Relaxed surfaces of YNi4In (F-43m)

Miller indices refer to the conventional cell with roughly a = 7.0 Å. A slab's termination, or an adsorbate's site, needn't be the most stable one. Unless it was free, the lattice is the bulk crystal's, which may come from another functional.

A (100) slab with H added as an adsorbate (HIn6Ni24Y6), relaxed in r2SCAN with the first 25 atoms held:
37
Lattice="6.9885 0 0 0 6.9885 0 0 0 25.7828" pbc="T T F"
Y 0 0 6.619
Ni 4.455 0.708 7.436
Ni 6.281 2.536 7.425
Ni 0.708 4.453 7.425
Ni 2.533 6.28 7.436
In 2.071 2.067 7.726
In 4.917 4.921 7.726
Ni 4.379 2.618 8.979
Ni 2.61 4.37 8.979
Ni 6.144 0.857 9.138
Ni 0.845 6.132 9.138
Y 0 3.494 9.847
Y 3.494 0 9.858
Ni 2.648 2.62 10.735
Ni 4.341 4.369 10.735
Ni 0.877 0.847 10.829
Ni 6.111 6.141 10.829
In 5.229 1.747 11.641
In 1.76 5.241 11.641
Ni 2.648 0.875 12.548
Ni 0.877 2.647 12.453
Ni 6.111 4.341 12.453
Ni 4.341 6.114 12.548
Y 0 0 13.435
Y 3.494 3.494 13.425
Ni 6.157 2.625 14.163
Ni 0.83 4.365 14.163
Ni 4.397 0.874 14.3
Ni 2.593 6.114 14.301
In 2.07 1.458 15.475
In 4.92 5.531 15.482
Ni 4.459 2.793 15.839
Ni 2.528 4.195 15.839
Ni 6.279 0.955 15.932
Ni 0.706 6.034 15.932
Y 0 3.492 16.671
H 0.011 0.013 17.04

A (100) slab with H added as an adsorbate (HIn6Ni24Y6), relaxed in r2SCAN with the first 25 atoms held:
37
Lattice="6.9885 0 0 0 6.9885 0 0 0 25.7828" pbc="T T F"
Y 0 0 6.619
Ni 4.455 0.708 7.436
Ni 6.281 2.536 7.425
Ni 0.708 4.453 7.425
Ni 2.533 6.28 7.436
In 2.071 2.067 7.726
In 4.917 4.921 7.726
Ni 4.379 2.618 8.979
Ni 2.61 4.37 8.979
Ni 6.144 0.857 9.138
Ni 0.845 6.132 9.138
Y 0 3.494 9.847
Y 3.494 0 9.858
Ni 2.648 2.62 10.735
Ni 4.341 4.369 10.735
Ni 0.877 0.847 10.829
Ni 6.111 6.141 10.829
In 5.229 1.747 11.641
In 1.76 5.241 11.641
Ni 2.648 0.875 12.548
Ni 0.877 2.647 12.453
Ni 6.111 4.341 12.453
Ni 4.341 6.114 12.548
Y 0 0 13.435
Y 3.494 3.494 13.425
Ni 0.846 4.351 14.139
Ni 6.141 2.637 14.161
Ni 4.387 0.884 14.282
Ni 2.62 6.123 14.292
In 2.059 1.448 15.533
In 4.94 5.548 15.532
Ni 2.56 4.213 15.815
Ni 0.719 6.055 15.825
Ni 6.276 0.953 15.979
Ni 4.449 2.78 15.969
Y 0.03 3.524 16.695
H 5.391 1.9 16.987

A (100) slab with NH2 added as an adsorbate (H2In6NNi24Y6), relaxed in r2SCAN with the first 25 atoms held:
39
Lattice="6.9885 0 0 0 6.9885 0 0 0 25.7828" pbc="T T F"
Y 0 0 6.619
Ni 4.455 0.708 7.436
Ni 6.281 2.536 7.425
Ni 0.708 4.453 7.425
Ni 2.533 6.28 7.436
In 2.071 2.067 7.726
In 4.917 4.921 7.726
Ni 4.379 2.618 8.979
Ni 2.61 4.37 8.979
Ni 6.144 0.857 9.138
Ni 0.845 6.132 9.138
Y 0 3.494 9.847
Y 3.494 0 9.858
Ni 2.648 2.62 10.735
Ni 4.341 4.369 10.735
Ni 0.877 0.847 10.829
Ni 6.111 6.141 10.829
In 5.229 1.747 11.641
In 1.76 5.241 11.641
Ni 2.648 0.875 12.548
Ni 0.877 2.647 12.453
Ni 6.111 4.341 12.453
Ni 4.341 6.114 12.548
Y 0 0 13.435
Y 3.494 3.494 13.425
Ni 6.167 2.608 14.176
Ni 0.83 4.36 14.157
Ni 4.423 0.859 14.284
Ni 2.604 6.116 14.296
In 2.041 1.477 15.405
In 4.937 5.546 15.523
Ni 4.395 2.808 15.81
Ni 2.503 4.232 15.837
Ni 0.701 6.064 15.842
Ni 6.143 0.967 16.051
Y 6.949 3.442 16.759
N 6.565 1.493 17.936
H 0.293 0.901 18.343
H 5.722 1.317 18.477

A (100) slab with NH2 added as an adsorbate (H2In6NNi24Y6), relaxed in r2SCAN with the first 25 atoms held:
39
Lattice="6.9885 0 0 0 6.9885 0 0 0 25.7828" pbc="T T F"
Y 0 0 6.619
Ni 4.455 0.708 7.436
Ni 6.281 2.536 7.425
Ni 0.708 4.453 7.425
Ni 2.533 6.28 7.436
In 2.071 2.067 7.726
In 4.917 4.921 7.726
Ni 4.379 2.618 8.979
Ni 2.61 4.37 8.979
Ni 6.144 0.857 9.138
Ni 0.845 6.132 9.138
Y 0 3.494 9.847
Y 3.494 0 9.858
Ni 2.648 2.62 10.735
Ni 4.341 4.369 10.735
Ni 0.877 0.847 10.829
Ni 6.111 6.141 10.829
In 5.229 1.747 11.641
In 1.76 5.241 11.641
Ni 2.648 0.875 12.548
Ni 0.877 2.647 12.453
Ni 6.111 4.341 12.453
Ni 4.341 6.114 12.548
Y 0 0 13.435
Y 3.494 3.494 13.425
Ni 6.163 2.611 14.165
Ni 0.824 4.377 14.165
Ni 4.413 0.868 14.299
Ni 2.576 6.118 14.299
In 2.056 1.502 15.371
In 4.931 5.486 15.376
Ni 4.451 2.781 15.843
Ni 2.535 4.206 15.843
Ni 6.283 1.003 16.012
Ni 0.705 5.984 16.012
Y 6.986 3.494 16.655
N 0.005 0.005 17.504
H 0.739 0.372 18.101
H 6.267 6.625 18.109

A (100) slab with NH2 added as an adsorbate (H2In6NNi24Y6), relaxed in r2SCAN with the first 25 atoms held:
39
Lattice="6.9885 0 0 0 6.9885 0 0 0 25.7828" pbc="T T F"
Y 0 0 6.619
Ni 4.455 0.708 7.436
Ni 6.281 2.536 7.425
Ni 0.708 4.453 7.425
Ni 2.533 6.28 7.436
In 2.071 2.067 7.726
In 4.917 4.921 7.726
Ni 4.379 2.618 8.979
Ni 2.61 4.37 8.979
Ni 6.144 0.857 9.138
Ni 0.845 6.132 9.138
Y 0 3.494 9.847
Y 3.494 0 9.858
Ni 2.648 2.62 10.735
Ni 4.341 4.369 10.735
Ni 0.877 0.847 10.829
Ni 6.111 6.141 10.829
In 5.229 1.747 11.641
In 1.76 5.241 11.641
Ni 2.648 0.875 12.548
Ni 0.877 2.647 12.453
Ni 6.111 4.341 12.453
Ni 4.341 6.114 12.548
Y 0 0 13.435
Y 3.494 3.494 13.425
Ni 6.146 2.64 14.16
Ni 0.842 4.348 14.161
Ni 4.368 0.87 14.305
Ni 2.615 6.124 14.305
In 2.008 1.489 15.5
In 4.975 5.504 15.501
Ni 6.255 0.948 15.835
Ni 4.441 2.767 15.824
Ni 2.545 4.229 15.825
Ni 0.726 6.043 15.835
Y 0 3.494 16.983
N 0.032 3.465 19.118
H 6.475 2.871 19.732
H 0.608 4.036 19.728
